Relaxed structures: I4/mmm NbPd3(001) on P42/mnm GeO2(100)

5 cells of NbPd3(001) on 6 of GeO2(100), with [2-10] along [001]; the film is strained by +1.0% and −1.0% in the plane and +0.1% along its normal. The learned potential PET-MAD placed the film on the substrate, for up to three pairs of terminations. DFT then relaxed up to 6 Å on each side of the interface, with the rest of the substrate held and the rest of the film rigid, and the same atoms of each slab alone.

The interface (48 Ge, 15 Nb, 96 O and 45 Pd atoms), relaxed in r2SCAN+rVV10:
204
Lattice="8.6258 0 0 0 8.7991 0 0 0 43.2" pbc="T T F"
O 2.874 1.603 7.151
O 5.75 1.603 7.151
O 8.625 1.603 7.151
O 2.874 6.002 7.151
O 5.75 6.002 7.151
O 8.625 6.002 7.151
Ge 1.437 2.125 8.123
Ge 4.312 2.125 8.123
Ge 7.187 2.125 8.123
Ge 1.437 6.524 8.123
Ge 4.312 6.524 8.123
Ge 7.187 6.524 8.123
O 0 3.203 8.894
O 2.876 3.203 8.894
O 5.751 3.203 8.894
O 0 7.603 8.894
O 2.876 7.603 8.894
O 5.751 7.603 8.894
O 1.438 0.923 9.508
O 4.313 0.923 9.508
O 7.188 0.923 9.508
O 1.438 5.323 9.508
O 4.313 5.323 9.508
O 7.188 5.323 9.508
Ge 0 0.002 10.322
Ge 2.875 0.002 10.322
Ge 5.751 0.002 10.322
Ge 0 4.402 10.322
Ge 2.875 4.402 10.322
Ge 5.751 4.402 10.322
O 1.438 3.545 11.166
O 4.313 3.545 11.166
O 7.189 3.545 11.166
O 1.438 7.944 11.166
O 4.313 7.944 11.166
O 7.189 7.944 11.166
O 0 1.345 11.673
O 2.875 1.345 11.673
O 5.751 1.345 11.673
O 0 5.744 11.673
O 2.875 5.744 11.673
O 5.751 5.744 11.673
Ge 1.438 2.2 12.524
Ge 4.313 2.2 12.524
Ge 7.188 2.2 12.524
Ge 1.438 6.599 12.524
Ge 4.313 6.599 12.524
Ge 7.188 6.599 12.524
O 0 3.055 13.38
O 2.875 3.055 13.38
O 5.751 3.055 13.38
O 0 7.455 13.38
O 2.875 7.455 13.38
O 5.751 7.455 13.38
O 1.438 0.856 13.869
O 4.313 0.856 13.869
O 7.188 0.856 13.869
O 1.438 5.255 13.869
O 4.313 5.255 13.869
O 7.188 5.255 13.869
Ge 0 0 14.724
Ge 2.875 0 14.724
Ge 5.751 0 14.724
Ge 0 4.4 14.724
Ge 2.875 4.4 14.724
Ge 5.751 4.4 14.724
O 1.438 3.544 15.58
O 4.313 3.544 15.58
O 7.188 3.544 15.58
O 1.438 7.943 15.58
O 4.313 7.943 15.58
O 7.188 7.943 15.58
O 0 1.344 16.068
O 2.875 1.344 16.068
O 5.751 1.344 16.068
O 0 5.744 16.068
O 2.875 5.744 16.068
O 5.751 5.744 16.068
Ge 1.438 2.2 16.924
Ge 4.313 2.2 16.924
Ge 7.188 2.2 16.924
Ge 1.438 6.599 16.924
Ge 4.313 6.599 16.924
Ge 7.188 6.599 16.924
O 0 3.055 17.78
O 2.875 3.055 17.78
O 5.751 3.055 17.78
O 0 7.455 17.78
O 2.875 7.455 17.78
O 5.751 7.455 17.78
O 1.438 0.856 18.268
O 4.313 0.856 18.268
O 7.188 0.856 18.268
O 1.438 5.255 18.268
O 4.313 5.255 18.268
O 7.188 5.255 18.268
Ge 0 0 19.124
Ge 2.875 0 19.124
Ge 5.751 0 19.124
Ge 0 4.4 19.124
Ge 2.875 4.4 19.124
Ge 5.751 4.4 19.124
O 1.436 3.546 19.981
O 4.316 3.546 19.99
O 7.19 3.556 19.989
O 1.444 7.939 19.966
O 4.314 7.947 19.985
O 7.179 7.934 19.976
O 0.009 5.74 20.446
O 8.607 1.317 20.501
O 2.861 1.351 20.451
O 5.782 1.355 20.479
O 2.879 5.749 20.468
O 5.735 5.741 20.469
Ge 1.433 2.19 21.329
Ge 4.318 2.196 21.34
Ge 1.452 6.6 21.286
Ge 4.303 6.62 21.331
Ge 7.178 6.572 21.283
Ge 7.19 2.228 21.358
O 0.003 7.454 22.091
O 2.854 3.043 22.192
O 0.009 3.052 22.198
O 5.772 3.075 22.232
O 5.744 7.423 22.211
O 2.866 7.46 22.208
O 4.332 0.827 22.564
O 4.282 5.209 22.642
O 1.415 0.845 22.7
O 1.425 5.321 22.703
O 7.224 5.277 22.655
O 7.191 0.903 22.833
Ge 8.608 8.677 23.411
Ge 2.836 4.432 23.537
Ge 2.915 0.037 23.561
Ge 0.009 4.475 23.576
Ge 5.742 4.501 23.556
Ge 5.737 8.732 23.596
O 7.285 7.736 24.302
O 4.427 2.616 24.598
O 1.167 8.004 24.57
O 3.343 6.47 24.747
O 0.987 1.848 25.226
O 6.974 2.719 25.312
Pd 4.403 8.467 25.66
Pd 2.634 3.327 25.78
Pd 6.132 4.952 25.948
Pd 0.677 6.2 26.006
Nb 5.275 2.092 26.098
Nb 0.03 3.565 26.12
Nb 1.697 0.366 26.236
Nb 6.93 7.327 26.244
Nb 3.509 5.648 26.324
Pd 7.719 0.956 26.373
Pd 3.473 1.112 28.061
Pd 4.374 3.694 28.123
Pd 2.632 7.276 28.141
Pd 6.004 0.163 28.228
Pd 0.914 1.991 28.247
Pd 1.728 4.592 28.156
Pd 7.767 5.457 28.171
Pd 5.207 6.382 28.169
Pd 0.059 8.07 28.175
Pd 6.946 2.864 28.278
Pd 3.486 5.472 30.141
Pd 1.779 0.206 30.159
Nb 7.796 1.07 30.185
Pd 5.188 1.957 30.163
Nb 2.639 2.866 30.166
Pd 0.05 3.748 30.189
Nb 6.067 4.604 30.173
Nb 0.9 6.358 30.175
Pd 6.941 7.234 30.167
Nb 4.338 8.129 30.194
Pd 6.075 0.207 32.146
Pd 0.899 1.967 32.146
Pd 4.35 3.727 32.146
Pd 7.8 5.487 32.146
Pd 2.625 7.246 32.146
Pd 3.486 1.087 32.151
Pd 6.937 2.846 32.151
Pd 1.761 4.606 32.151
Pd 5.211 6.366 32.151
Pd 0.036 8.126 32.151
Nb 1.764 0.21 34.176
Pd 7.798 1.088 34.156
Nb 5.215 1.97 34.176
Pd 2.622 2.848 34.156
Nb 0.039 3.73 34.176
Pd 6.073 4.607 34.156
Nb 3.49 5.49 34.176
Pd 0.897 6.367 34.156
Nb 6.94 7.25 34.176
Pd 4.348 8.127 34.156
Pd 6.075 0.208 36.025
Pd 3.488 1.088 36.024
Pd 0.9 1.968 36.025
Pd 6.938 2.848 36.024
Pd 4.35 3.728 36.025
Pd 1.763 4.608 36.024
Pd 7.801 5.487 36.025
Pd 5.213 6.368 36.024
Pd 2.625 7.247 36.025
Pd 0.037 8.128 36.024

The strained slab of I4/mmm NbPd3(001) alone (15 Nb and 45 Pd atoms), relaxed in r2SCAN+rVV10:
60
Lattice="8.6258 0 0 0 8.7991 0 0 0 23.04" pbc="T T F"
Pd 7.785 1.02 6.594
Pd 2.609 2.78 6.594
Pd 6.06 4.54 6.594
Pd 0.884 6.3 6.594
Pd 4.335 8.06 6.594
Nb 1.749 0.137 6.651
Nb 5.199 1.897 6.651
Nb 0.024 3.657 6.651
Nb 3.474 5.417 6.651
Nb 6.925 7.176 6.651
Pd 6.061 0.138 8.587
Pd 3.473 1.019 8.579
Pd 0.886 1.898 8.587
Pd 6.924 2.778 8.579
Pd 4.336 3.658 8.587
Pd 1.748 4.538 8.579
Pd 7.786 5.418 8.587
Pd 5.199 6.298 8.579
Pd 2.611 7.178 8.587
Pd 0.023 8.058 8.579
Pd 1.748 0.138 10.594
Nb 7.786 1.018 10.613
Pd 5.198 1.898 10.594
Nb 2.611 2.778 10.613
Pd 0.023 3.658 10.594
Nb 6.061 4.538 10.613
Pd 3.473 5.418 10.594
Nb 0.886 6.298 10.613
Pd 6.923 7.178 10.594
Nb 4.336 8.057 10.613
Pd 6.062 0.138 12.57
Pd 3.473 1.018 12.575
Pd 0.886 1.898 12.57
Pd 6.923 2.777 12.575
Pd 4.336 3.658 12.57
Pd 1.748 4.537 12.575
Pd 7.787 5.418 12.57
Pd 5.198 6.297 12.575
Pd 2.611 7.178 12.57
Pd 0.023 8.057 12.575
Nb 1.751 0.141 14.6
Pd 7.785 1.019 14.58
Nb 5.201 1.901 14.6
Pd 2.609 2.779 14.58
Nb 0.026 3.661 14.6
Pd 6.059 4.539 14.58
Nb 3.476 5.421 14.6
Pd 0.884 6.298 14.58
Nb 6.926 7.181 14.6
Pd 4.334 8.058 14.58
Pd 6.062 0.139 16.449
Pd 3.475 1.019 16.448
Pd 0.887 1.899 16.449
Pd 6.925 2.779 16.448
Pd 4.337 3.659 16.449
Pd 1.749 4.539 16.448
Pd 7.787 5.418 16.449
Pd 5.2 6.299 16.448
Pd 2.612 7.178 16.449
Pd 0.024 8.059 16.448
